Relaxed structures from a DFT study of a neutral As atom on P's site in clean InP(001)-2×4 with mixed dimers

They can include metastable forms and reference structures, such as a clean host or a free molecule. Learned potentials proposed many of the starting structures, and made any amorphous part.

A slab (AsH24In82P81), relaxed in r2SCAN+rVV10 with the first 56 atoms held:
188
Lattice="16.6476 0 0 0 16.6476 0 0 0 27.5" pbc="T T F"
H 0.994 0 6
H 3.168 0 6
H 7.33 0 6
H 9.317 0 6
H 11.492 0 6
H 15.654 0 6
H 3.168 4.162 6
H 5.155 4.162 6
H 7.33 4.162 6
H 11.492 4.162 6
H 13.479 4.162 6
H 15.654 4.162 6
H 0.994 8.324 6
H 3.168 8.324 6
H 7.33 8.324 6
H 9.317 8.324 6
H 11.492 8.324 6
H 15.654 8.324 6
H 3.168 12.486 6
H 5.155 12.486 6
H 7.33 12.486 6
H 11.492 12.486 6
H 13.479 12.486 6
H 15.654 12.486 6
P 2.081 0 6.929
P 6.243 0 6.929
P 10.405 0 6.929
P 14.567 0 6.929
P 2.081 4.162 6.929
P 6.243 4.162 6.929
P 10.405 4.162 6.929
P 14.567 4.162 6.929
P 2.081 8.324 6.929
P 6.243 8.324 6.929
P 10.405 8.324 6.929
P 14.567 8.324 6.929
P 2.081 12.486 6.929
P 6.243 12.486 6.929
P 10.405 12.486 6.929
P 14.567 12.486 6.929
In 2.081 2.081 8.4
In 6.243 2.081 8.4
In 10.405 2.081 8.4
In 14.567 2.081 8.4
In 2.081 6.243 8.4
In 6.243 6.243 8.4
In 10.405 6.243 8.4
In 14.567 6.243 8.4
In 2.081 10.405 8.4
In 6.243 10.405 8.4
In 10.405 10.405 8.4
In 14.567 10.405 8.4
In 2.081 14.567 8.4
In 6.243 14.567 8.4
In 10.405 14.567 8.4
In 14.567 14.567 8.4
P 4.173 2.039 9.873
P 12.515 2.041 9.874
P 0.021 2.105 9.871
P 8.344 2.111 9.87
P 0.02 6.215 9.868
P 8.344 6.214 9.869
P 4.176 6.279 9.877
P 12.513 6.279 9.878
P 0.021 10.429 9.871
P 4.173 10.372 9.873
P 8.344 10.435 9.87
P 12.515 10.374 9.874
P 0.02 14.54 9.868
P 8.344 14.538 9.869
P 4.177 14.603 9.878
P 12.512 14.603 9.879
In 8.369 0 11.315
In 4.177 4.155 11.305
In 12.561 4.156 11.307
In 0.045 8.32 11.32
In 8.369 8.322 11.314
In 4.184 12.486 11.314
In 12.555 12.486 11.315
In 0.045 16.644 11.321
In 4.232 0 11.399
In 12.604 0.001 11.398
In 0.094 4.162 11.361
In 8.419 4.165 11.371
In 4.226 8.33 11.391
In 12.611 8.33 11.389
In 0.095 12.486 11.361
In 8.419 12.488 11.371
P 6.32 0.006 12.835
P 10.466 0.007 12.79
P 6.276 4.15 12.756
P 2.137 4.167 12.849
P 10.51 4.151 12.803
P 14.65 4.168 12.806
P 2.109 8.313 12.835
P 6.313 8.337 12.824
P 10.474 8.339 12.778
P 2.138 12.489 12.848
P 6.284 12.483 12.768
P 10.502 12.484 12.813
P 14.649 12.49 12.806
P 2.11 16.639 12.836
P 14.677 8.315 12.878
P 14.676 16.64 12.879
In 6.238 6.22 14.228
In 10.541 6.249 14.229
In 2.093 2.082 14.309
In 6.317 2.106 14.278
In 10.463 2.08 14.279
In 14.686 2.108 14.309
In 2.086 6.237 14.338
In 14.694 6.213 14.338
In 2.093 10.403 14.308
In 6.316 10.43 14.276
In 10.463 10.404 14.277
In 14.687 10.43 14.308
In 6.288 14.545 14.259
In 14.685 14.537 14.334
In 2.095 14.561 14.335
In 10.492 14.573 14.26
P 4.209 2.102 15.716
P 12.571 2.101 15.716
As 8.39 6.221 15.688
P 4.209 10.426 15.714
P 12.572 10.425 15.714
P 8.39 10.464 15.75
P 4.209 14.541 15.744
P 8.39 14.548 15.681
P 12.572 14.542 15.743
P 8.39 2.108 15.753
P 4.193 6.216 15.751
P 12.587 6.218 15.75
P 0.066 2.093 15.875
P 0.066 6.225 15.919
P 0.066 10.415 15.875
P 0.066 14.549 15.909
In 4.193 0.013 17.145
In 12.601 0.013 17.147
In 4.191 8.341 17.147
In 12.602 8.341 17.148
In 8.387 16.62 17.138
In 4.24 4.138 17.239
In 12.53 4.139 17.237
In 8.387 8.355 17.172
In 4.239 12.465 17.235
In 8.394 12.546 17.241
In 12.53 12.465 17.232
In 8.394 4.162 17.283
In 0.064 0.013 17.382
In 0.071 4.138 17.434
In 0.064 8.34 17.389
In 0.071 12.465 17.426
P 6.284 8.265 18.58
P 10.5 8.264 18.571
P 6.292 16.577 18.566
P 10.491 16.577 18.557
P 6.336 12.534 18.733
P 10.443 12.534 18.74
P 2.203 0.059 18.843
P 6.326 4.199 18.754
P 10.453 4.199 18.761
P 2.205 8.386 18.849
P 14.582 0.057 18.853
P 2.216 4.097 18.902
P 14.563 4.096 18.892
P 14.58 8.384 18.859
P 2.214 12.424 18.894
P 14.565 12.423 18.884
In 3.23 6.259 19.834
In 13.551 6.254 19.835
In 3.229 14.582 19.831
In 13.552 14.577 19.833
In 3.458 2.051 20.039
In 13.325 2.053 20.037
In 3.458 10.386 20.039
In 13.325 10.388 20.036
In 6.477 2 20.062
In 10.309 1.995 20.062
In 6.478 10.344 20.059
In 10.309 10.339 20.059
In 6.041 6.284 20.328
In 10.74 6.288 20.326
In 6.039 14.604 20.32
In 10.742 14.609 20.318
In 8.39 7.449 21.364
In 8.39 15.759 21.364
P 8.392 1.646 21.722
P 8.393 9.984 21.718

A slab (AsH24In82P81), relaxed in r2SCAN+rVV10 with the first 56 atoms held:
188
Lattice="16.6476 0 0 0 16.6476 0 0 0 27.5" pbc="T T F"
H 0.994 0 6
H 3.168 0 6
H 7.33 0 6
H 9.317 0 6
H 11.492 0 6
H 15.654 0 6
H 3.168 4.162 6
H 5.155 4.162 6
H 7.33 4.162 6
H 11.492 4.162 6
H 13.479 4.162 6
H 15.654 4.162 6
H 0.994 8.324 6
H 3.168 8.324 6
H 7.33 8.324 6
H 9.317 8.324 6
H 11.492 8.324 6
H 15.654 8.324 6
H 3.168 12.486 6
H 5.155 12.486 6
H 7.33 12.486 6
H 11.492 12.486 6
H 13.479 12.486 6
H 15.654 12.486 6
P 2.081 0 6.929
P 6.243 0 6.929
P 10.405 0 6.929
P 14.567 0 6.929
P 2.081 4.162 6.929
P 6.243 4.162 6.929
P 10.405 4.162 6.929
P 14.567 4.162 6.929
P 2.081 8.324 6.929
P 6.243 8.324 6.929
P 10.405 8.324 6.929
P 14.567 8.324 6.929
P 2.081 12.486 6.929
P 6.243 12.486 6.929
P 10.405 12.486 6.929
P 14.567 12.486 6.929
In 2.081 2.081 8.4
In 6.243 2.081 8.4
In 10.405 2.081 8.4
In 14.567 2.081 8.4
In 2.081 6.243 8.4
In 6.243 6.243 8.4
In 10.405 6.243 8.4
In 14.567 6.243 8.4
In 2.081 10.405 8.4
In 6.243 10.405 8.4
In 10.405 10.405 8.4
In 14.567 10.405 8.4
In 2.081 14.567 8.4
In 6.243 14.567 8.4
In 10.405 14.567 8.4
In 14.567 14.567 8.4
P 4.174 2.045 9.876
P 12.514 2.046 9.877
P 0.019 2.101 9.868
P 8.345 2.106 9.867
P 0.02 6.215 9.867
P 8.345 6.214 9.868
P 4.176 6.279 9.877
P 12.512 6.279 9.879
P 0.019 10.434 9.868
P 4.174 10.368 9.876
P 8.345 10.439 9.867
P 12.514 10.37 9.877
P 0.02 14.54 9.868
P 8.344 14.538 9.869
P 4.177 14.603 9.878
P 12.513 14.603 9.879
In 4.183 4.162 11.313
In 12.556 4.161 11.315
In 0.04 8.325 11.313
In 8.374 8.328 11.307
In 4.183 12.485 11.313
In 12.557 12.485 11.315
In 0.046 16.643 11.322
In 8.369 16.646 11.316
In 4.232 0.002 11.398
In 12.605 0.002 11.397
In 0.089 4.157 11.354
In 8.424 4.159 11.363
In 4.23 8.324 11.398
In 12.604 8.325 11.397
In 0.095 12.487 11.361
In 8.419 12.489 11.371
P 6.32 0.007 12.834
P 10.467 0.007 12.789
P 2.13 4.159 12.84
P 6.29 4.151 12.757
P 10.503 4.159 12.812
P 14.649 4.167 12.806
P 2.102 8.323 12.825
P 6.326 8.339 12.823
P 10.467 8.33 12.788
P 2.138 12.491 12.849
P 6.284 12.483 12.766
P 10.503 12.484 12.812
P 14.65 12.49 12.807
P 2.11 16.64 12.836
P 14.676 8.315 12.878
P 14.677 16.64 12.879
In 6.336 6.222 14.228
In 2.092 2.082 14.312
In 6.318 2.107 14.278
In 10.462 2.08 14.276
In 14.686 2.108 14.31
In 2.044 6.238 14.309
In 10.498 6.248 14.259
In 14.68 6.213 14.337
In 2.092 10.406 14.31
In 6.319 10.431 14.277
In 10.463 10.404 14.275
In 14.687 10.43 14.308
In 6.29 14.546 14.257
In 14.689 14.537 14.336
In 2.095 14.562 14.336
In 10.492 14.572 14.259
P 4.209 2.089 15.717
P 12.571 2.1 15.715
P 8.405 6.222 15.685
P 12.571 6.216 15.746
P 4.208 10.444 15.713
P 8.391 10.448 15.749
P 12.572 10.423 15.713
P 4.212 14.542 15.742
P 8.39 14.547 15.678
P 12.573 14.541 15.741
P 8.39 2.121 15.751
As 4.209 6.216 15.756
P 0.066 2.093 15.878
P 0.051 6.226 15.92
P 0.066 10.416 15.877
P 0.069 14.55 15.913
In 4.194 0.006 17.148
In 12.602 0.011 17.145
In 8.385 8.306 17.131
In 12.599 8.336 17.147
In 8.388 16.625 17.133
In 12.529 4.14 17.235
In 8.391 4.21 17.239
In 4.183 8.392 17.187
In 4.24 12.475 17.238
In 8.394 12.539 17.236
In 12.532 12.464 17.23
In 4.237 4.088 17.283
In 0.067 0.015 17.388
In 0.073 4.137 17.437
In 0.066 8.342 17.391
In 0.075 12.464 17.431
P 6.301 8.271 18.575
P 10.487 8.256 18.551
P 6.297 16.58 18.566
P 10.491 16.577 18.551
P 10.44 4.206 18.738
P 6.34 12.537 18.732
P 10.444 12.53 18.733
P 2.208 0.059 18.849
P 6.348 4.201 18.752
P 14.581 0.057 18.855
P 2.202 4.083 18.932
P 14.561 4.098 18.889
P 2.19 8.402 18.881
P 14.577 8.38 18.857
P 2.219 12.424 18.901
P 14.565 12.42 18.885
In 3.232 6.26 19.821
In 13.539 6.253 19.836
In 3.237 14.583 19.838
In 13.548 14.575 19.831
In 10.312 2.003 20.049
In 13.322 2.056 20.029
In 10.313 10.33 20.047
In 13.323 10.381 20.028
In 3.465 2.043 20.062
In 6.498 2.004 20.06
In 6.5 10.347 20.057
In 3.467 10.394 20.063
In 6.04 6.29 20.318
In 10.727 6.286 20.312
In 6.05 14.608 20.319
In 10.738 14.606 20.308
In 8.387 7.454 21.37
In 8.398 15.763 21.371
P 8.407 1.65 21.721
P 8.407 9.991 21.721

A slab (AsH24In82P81), relaxed in r2SCAN+rVV10 with the first 56 atoms held:
188
Lattice="16.6476 0 0 0 16.6476 0 0 0 27.5" pbc="T T F"
H 0.994 0 6
H 3.168 0 6
H 7.33 0 6
H 9.317 0 6
H 11.492 0 6
H 15.654 0 6
H 3.168 4.162 6
H 5.155 4.162 6
H 7.33 4.162 6
H 11.492 4.162 6
H 13.479 4.162 6
H 15.654 4.162 6
H 0.994 8.324 6
H 3.168 8.324 6
H 7.33 8.324 6
H 9.317 8.324 6
H 11.492 8.324 6
H 15.654 8.324 6
H 3.168 12.486 6
H 5.155 12.486 6
H 7.33 12.486 6
H 11.492 12.486 6
H 13.479 12.486 6
H 15.654 12.486 6
P 2.081 0 6.929
P 6.243 0 6.929
P 10.405 0 6.929
P 14.567 0 6.929
P 2.081 4.162 6.929
P 6.243 4.162 6.929
P 10.405 4.162 6.929
P 14.567 4.162 6.929
P 2.081 8.324 6.929
P 6.243 8.324 6.929
P 10.405 8.324 6.929
P 14.567 8.324 6.929
P 2.081 12.486 6.929
P 6.243 12.486 6.929
P 10.405 12.486 6.929
P 14.567 12.486 6.929
In 2.081 2.081 8.4
In 6.243 2.081 8.4
In 10.405 2.081 8.4
In 14.567 2.081 8.4
In 2.081 6.243 8.4
In 6.243 6.243 8.4
In 10.405 6.243 8.4
In 14.567 6.243 8.4
In 2.081 10.405 8.4
In 6.243 10.405 8.4
In 10.405 10.405 8.4
In 14.567 10.405 8.4
In 2.081 14.567 8.4
In 6.243 14.567 8.4
In 10.405 14.567 8.4
In 14.567 14.567 8.4
P 4.176 2.041 9.873
P 12.513 2.041 9.874
P 0.021 2.105 9.871
P 8.344 2.111 9.87
P 0.02 6.216 9.868
P 8.344 6.214 9.869
P 4.177 6.279 9.877
P 12.512 6.279 9.878
P 0.021 10.429 9.871
P 4.176 10.372 9.873
P 8.344 10.435 9.87
P 12.513 10.373 9.875
P 0.02 14.54 9.868
P 8.344 14.538 9.869
P 4.176 14.603 9.878
P 12.512 14.603 9.879
In 8.369 -0.001 11.314
In 4.188 4.156 11.306
In 12.55 4.157 11.307
In 0.045 8.32 11.319
In 8.369 8.323 11.314
In 4.183 12.485 11.314
In 12.556 12.486 11.315
In 0.045 16.644 11.321
In 4.231 0 11.399
In 12.605 0.001 11.398
In 0.094 4.163 11.36
In 8.418 4.164 11.37
In 4.237 8.329 11.391
In 12.599 8.33 11.391
In 0.095 12.486 11.361
In 8.419 12.488 11.37
P 6.32 0.007 12.834
P 10.466 0.007 12.789
P 2.144 4.157 12.839
P 6.284 4.16 12.767
P 10.502 4.161 12.813
P 14.642 4.157 12.795
P 2.116 8.322 12.825
P 6.321 8.328 12.834
P 10.465 8.329 12.789
P 2.138 12.489 12.849
P 6.284 12.482 12.767
P 10.503 12.483 12.813
P 14.649 12.49 12.806
P 2.109 16.639 12.836
P 14.67 8.323 12.869
P 14.677 16.64 12.879
In 2.095 2.08 14.312
In 6.318 2.107 14.274
In 10.461 2.081 14.275
In 14.685 2.107 14.311
In 2.136 6.237 14.306
In 6.295 6.221 14.261
In 10.484 6.249 14.262
In 14.643 6.212 14.305
In 2.095 10.404 14.311
In 6.318 10.429 14.274
In 10.461 10.402 14.275
In 14.684 10.431 14.311
In 6.287 14.545 14.257
In 14.685 14.537 14.334
In 2.095 14.561 14.335
In 10.493 14.573 14.258
P 4.211 2.102 15.716
P 8.39 2.124 15.75
P 12.57 2.102 15.716
P 4.222 6.217 15.749
P 8.39 6.224 15.687
P 12.558 6.218 15.749
P 4.21 10.425 15.715
P 8.39 10.446 15.749
P 12.57 10.425 15.715
P 4.209 14.541 15.743
P 8.39 14.548 15.676
P 12.572 14.542 15.743
P 0.066 2.077 15.878
As 0.066 6.224 15.933
P 0.066 10.431 15.876
P 0.066 14.549 15.911
In 4.193 0.013 17.144
In 12.6 0.014 17.146
In 4.192 8.34 17.148
In 8.388 8.307 17.136
In 12.601 8.34 17.15
In 8.387 16.627 17.129
In 4.241 4.139 17.239
In 12.529 4.14 17.237
In 8.394 4.211 17.24
In 4.24 12.465 17.233
In 8.394 12.539 17.231
In 12.529 12.466 17.232
In 0.064 0.005 17.388
In 0.064 8.394 17.434
In 0.071 12.473 17.432
In 0.071 4.083 17.481
P 6.294 8.258 18.566
P 10.49 8.259 18.557
P 6.296 16.578 18.56
P 10.488 16.578 18.551
P 6.338 4.206 18.735
P 10.441 4.207 18.741
P 6.34 12.534 18.726
P 10.439 12.535 18.733
P 2.207 0.059 18.848
P 14.578 0.057 18.858
P 2.229 4.086 18.92
P 14.55 4.085 18.91
P 2.218 8.395 18.867
P 14.567 8.394 18.877
P 2.218 12.423 18.899
P 14.561 12.422 18.889
In 3.236 6.258 19.841
In 13.544 6.253 19.842
In 3.236 14.581 19.832
In 13.545 14.577 19.833
In 3.477 2.044 20.039
In 6.485 2.007 20.048
In 10.3 2.002 20.047
In 13.306 2.046 20.037
In 6.486 10.341 20.047
In 10.3 10.336 20.047
In 3.476 10.392 20.038
In 13.306 10.395 20.037
In 6.049 6.282 20.318
In 10.732 6.287 20.315
In 6.046 14.604 20.314
In 10.735 14.61 20.312
In 8.39 7.451 21.363
In 8.39 15.766 21.361
P 8.392 1.653 21.715
P 8.392 9.986 21.714

A slab (AsH24In82P81), relaxed in r2SCAN+rVV10 with the first 56 atoms held:
188
Lattice="16.6476 0 0 0 16.6476 0 0 0 27.5" pbc="T T F"
H 0.994 0 6
H 3.168 0 6
H 7.33 0 6
H 9.317 0 6
H 11.492 0 6
H 15.654 0 6
H 3.168 4.162 6
H 5.155 4.162 6
H 7.33 4.162 6
H 11.492 4.162 6
H 13.479 4.162 6
H 15.654 4.162 6
H 0.994 8.324 6
H 3.168 8.324 6
H 7.33 8.324 6
H 9.317 8.324 6
H 11.492 8.324 6
H 15.654 8.324 6
H 3.168 12.486 6
H 5.155 12.486 6
H 7.33 12.486 6
H 11.492 12.486 6
H 13.479 12.486 6
H 15.654 12.486 6
P 2.081 0 6.929
P 6.243 0 6.929
P 10.405 0 6.929
P 14.567 0 6.929
P 2.081 4.162 6.929
P 6.243 4.162 6.929
P 10.405 4.162 6.929
P 14.567 4.162 6.929
P 2.081 8.324 6.929
P 6.243 8.324 6.929
P 10.405 8.324 6.929
P 14.567 8.324 6.929
P 2.081 12.486 6.929
P 6.243 12.486 6.929
P 10.405 12.486 6.929
P 14.567 12.486 6.929
In 2.081 2.081 8.4
In 6.243 2.081 8.4
In 10.405 2.081 8.4
In 14.567 2.081 8.4
In 2.081 6.243 8.4
In 6.243 6.243 8.4
In 10.405 6.243 8.4
In 14.567 6.243 8.4
In 2.081 10.405 8.4
In 6.243 10.405 8.4
In 10.405 10.405 8.4
In 14.567 10.405 8.4
In 2.081 14.567 8.4
In 6.243 14.567 8.4
In 10.405 14.567 8.4
In 14.567 14.567 8.4
P 4.174 2.044 9.877
P 12.514 2.046 9.878
P 0.021 2.105 9.872
P 8.344 2.11 9.871
P 0.02 6.216 9.869
P 8.347 6.205 9.864
P 4.173 6.271 9.873
P 12.513 6.28 9.88
P 0.02 10.428 9.872
P 4.171 10.376 9.872
P 8.347 10.443 9.865
P 12.515 10.368 9.878
P 0.02 14.54 9.869
P 8.344 14.538 9.87
P 4.177 14.603 9.878
P 12.512 14.603 9.879
In 8.369 -0.001 11.316
In 4.182 4.158 11.318
In 12.557 4.162 11.315
In 0.036 8.32 11.323
In 8.413 8.323 11.288
In 4.182 12.487 11.318
In 12.556 12.485 11.315
In 0.045 16.644 11.322
In 4.231 0.001 11.399
In 12.604 0.002 11.398
In 0.094 4.162 11.361
In 8.42 4.161 11.375
In 4.188 8.325 11.377
In 12.613 8.325 11.4
In 0.094 12.485 11.361
In 8.419 12.49 11.375
P 6.319 0.006 12.834
P 10.467 0.007 12.791
P 6.283 4.142 12.77
P 10.504 4.157 12.814
P 14.649 4.167 12.808
P 2.093 8.315 12.842
P 10.481 8.331 12.794
P 6.283 12.5 12.77
P 10.504 12.485 12.814
P 14.649 12.491 12.808
P 2.11 16.639 12.837
P 2.136 4.165 12.851
As 6.322 8.331 12.852
P 14.676 8.316 12.886
P 2.136 12.491 12.851
P 14.676 16.64 12.88
In 2.094 2.08 14.312
In 6.318 2.097 14.283
In 10.462 2.079 14.28
In 14.686 2.107 14.311
In 2.091 6.234 14.339
In 6.286 6.167 14.303
In 10.492 6.246 14.26
In 14.687 6.211 14.34
In 2.093 10.408 14.312
In 10.462 10.407 14.279
In 14.686 10.433 14.314
In 6.317 10.486 14.322
In 14.687 14.537 14.337
In 2.093 14.562 14.339
In 6.288 14.555 14.265
In 10.491 14.574 14.262
P 4.208 2.1 15.721
P 12.571 2.1 15.718
P 8.401 6.212 15.696
P 12.572 6.216 15.746
P 4.198 10.437 15.735
P 12.571 10.426 15.719
P 4.207 14.542 15.749
P 8.391 14.548 15.684
P 12.572 14.542 15.745
P 8.391 2.121 15.756
P 4.196 6.205 15.763
P 8.402 10.458 15.771
P 0.066 2.093 15.878
P 0.066 6.224 15.918
P 0.066 10.418 15.88
P 0.066 14.55 15.916
In 12.602 0.012 17.149
In 4.193 8.336 17.149
In 8.387 8.302 17.134
In 12.601 8.335 17.147
In 8.39 16.626 17.138
In 4.191 0.012 17.151
In 12.532 4.141 17.237
In 12.531 12.467 17.237
In 4.23 4.132 17.252
In 8.4 4.206 17.252
In 4.229 12.475 17.252
In 8.4 12.549 17.253
In 0.065 0.016 17.388
In 0.071 4.138 17.437
In 0.065 8.339 17.388
In 0.071 12.465 17.436
P 6.296 8.256 18.563
P 10.49 8.256 18.554
P 6.296 16.579 18.566
P 10.492 16.578 18.558
P 6.337 4.207 18.736
P 10.448 4.206 18.748
P 6.337 12.537 18.736
P 10.448 12.539 18.749
P 2.204 0.061 18.852
P 14.581 0.058 18.858
P 2.209 4.094 18.917
P 14.563 4.097 18.893
P 2.204 8.384 18.851
P 14.58 8.382 18.857
P 2.209 12.428 18.916
P 14.563 12.422 18.892
In 3.235 6.258 19.837
In 13.546 6.254 19.837
In 3.235 14.587 19.846
In 13.55 14.578 19.84
In 3.463 2.053 20.046
In 13.323 2.056 20.036
In 6.481 10.337 20.046
In 10.306 10.331 20.046
In 3.461 10.38 20.04
In 13.32 10.38 20.033
In 6.484 2.01 20.051
In 10.31 2.004 20.054
In 6.047 6.283 20.317
In 10.735 6.29 20.317
In 6.049 14.608 20.322
In 10.741 14.616 20.325
In 8.39 7.451 21.368
In 8.393 15.773 21.373
P 8.394 1.661 21.715
P 8.392 9.987 21.709

A slab (AsH24In82P81), relaxed in r2SCAN+rVV10 with the first 56 atoms held:
188
Lattice="16.6476 0 0 0 16.6476 0 0 0 27.5" pbc="T T F"
H 0.994 0 6
H 3.168 0 6
H 7.33 0 6
H 9.317 0 6
H 11.492 0 6
H 15.654 0 6
H 3.168 4.162 6
H 5.155 4.162 6
H 7.33 4.162 6
H 11.492 4.162 6
H 13.479 4.162 6
H 15.654 4.162 6
H 0.994 8.324 6
H 3.168 8.324 6
H 7.33 8.324 6
H 9.317 8.324 6
H 11.492 8.324 6
H 15.654 8.324 6
H 3.168 12.486 6
H 5.155 12.486 6
H 7.33 12.486 6
H 11.492 12.486 6
H 13.479 12.486 6
H 15.654 12.486 6
P 2.081 0 6.929
P 6.243 0 6.929
P 10.405 0 6.929
P 14.567 0 6.929
P 2.081 4.162 6.929
P 6.243 4.162 6.929
P 10.405 4.162 6.929
P 14.567 4.162 6.929
P 2.081 8.324 6.929
P 6.243 8.324 6.929
P 10.405 8.324 6.929
P 14.567 8.324 6.929
P 2.081 12.486 6.929
P 6.243 12.486 6.929
P 10.405 12.486 6.929
P 14.567 12.486 6.929
In 2.081 2.081 8.4
In 6.243 2.081 8.4
In 10.405 2.081 8.4
In 14.567 2.081 8.4
In 2.081 6.243 8.4
In 6.243 6.243 8.4
In 10.405 6.243 8.4
In 14.567 6.243 8.4
In 2.081 10.405 8.4
In 6.243 10.405 8.4
In 10.405 10.405 8.4
In 14.567 10.405 8.4
In 2.081 14.567 8.4
In 6.243 14.567 8.4
In 10.405 14.567 8.4
In 14.567 14.567 8.4
P 4.174 2.045 9.877
P 12.514 2.046 9.878
P 0.021 2.105 9.872
P 8.344 2.111 9.871
P 0.016 6.205 9.862
P 8.345 6.215 9.87
P 4.18 6.271 9.873
P 12.512 6.28 9.88
P 0.017 10.439 9.865
P 4.178 10.376 9.872
P 8.345 10.433 9.871
P 12.514 10.369 9.878
P 0.02 14.54 9.869
P 8.344 14.538 9.87
P 4.177 14.603 9.878
P 12.513 14.603 9.879
In 8.369 -0.001 11.316
In 4.185 4.159 11.318
In 12.556 4.162 11.315
In -0.001 8.32 11.291
In 8.379 8.323 11.317
In 4.185 12.487 11.318
In 12.556 12.485 11.315
In 0.045 16.644 11.322
In 4.232 0.001 11.398
In 12.605 0.002 11.398
In 0.094 4.159 11.366
In 8.419 4.164 11.371
In 4.279 8.325 11.373
In 12.595 8.325 11.4
In 0.094 12.489 11.366
In 8.42 12.487 11.371
P 6.32 0.006 12.835
P 10.467 0.007 12.79
P 6.285 4.158 12.769
P 10.503 4.159 12.814
P 14.649 4.166 12.809
As 2.108 8.313 12.847
P 6.338 8.33 12.841
P 10.467 8.331 12.797
P 6.285 12.485 12.769
P 10.503 12.483 12.814
P 14.649 12.492 12.809
P 2.11 16.638 12.836
P 2.138 4.149 12.853
P 14.662 8.316 12.883
P 2.138 12.507 12.852
P 14.677 16.64 12.88
In 2.094 2.071 14.316
In 6.317 2.106 14.279
In 10.462 2.08 14.278
In 14.686 2.106 14.313
In 6.288 6.218 14.261
In 10.492 6.246 14.263
In 14.687 6.211 14.338
In 6.318 10.434 14.279
In 10.463 10.407 14.281
In 14.686 10.433 14.312
In 6.288 14.547 14.261
In 14.688 14.538 14.339
In 2.093 14.571 14.343
In 10.492 14.572 14.26
In 2.091 6.185 14.381
In 2.093 10.456 14.353
P 4.211 2.1 15.721
P 12.571 2.1 15.718
P 8.39 6.221 15.682
P 12.573 6.216 15.746
P 4.22 10.436 15.733
P 12.572 10.426 15.719
P 4.21 14.542 15.748
P 8.39 14.547 15.68
P 12.572 14.541 15.745
P 8.39 2.122 15.752
P 4.219 6.207 15.761
P 8.39 10.449 15.754
P 0.066 2.091 15.881
P 0.054 6.215 15.935
P 0.055 10.427 15.896
P 0.066 14.551 15.919
In 12.6 0.012 17.149
In 4.192 8.336 17.149
In 8.388 8.302 17.131
In 12.601 8.335 17.148
In 8.387 16.626 17.133
In 4.196 0.012 17.151
In 4.248 4.133 17.25
In 12.531 4.14 17.237
In 8.394 4.212 17.239
In 8.394 12.54 17.239
In 12.532 12.467 17.237
In 4.248 12.474 17.251
In 0.063 0.015 17.393
In 0.065 4.13 17.448
In 0.065 8.339 17.393
In 0.065 12.472 17.448
P 6.297 8.256 18.563
P 10.489 8.256 18.552
P 6.298 16.579 18.567
P 10.488 16.58 18.554
P 6.345 4.207 18.742
P 10.442 4.208 18.739
P 6.345 12.54 18.742
P 10.442 12.534 18.738
P 2.206 0.061 18.851
P 14.577 0.057 18.861
P 2.218 4.094 18.907
P 14.557 4.093 18.901
P 2.206 8.384 18.851
P 14.578 8.381 18.86
P 2.217 12.426 18.906
P 14.558 12.426 18.901
In 3.237 6.257 19.835
In 13.541 6.254 19.839
In 3.236 14.585 19.843
In 13.539 14.581 19.844
In 10.306 2.006 20.05
In 3.466 2.053 20.043
In 13.314 2.053 20.037
In 6.483 10.336 20.047
In 10.305 10.331 20.045
In 3.465 10.381 20.039
In 13.317 10.379 20.034
In 6.486 2.009 20.054
In 6.048 6.285 20.319
In 10.729 6.287 20.312
In 6.048 14.611 20.327
In 10.729 14.612 20.315
In 8.39 7.452 21.37
In 8.391 15.775 21.375
P 8.396 1.663 21.718
P 8.394 9.988 21.711
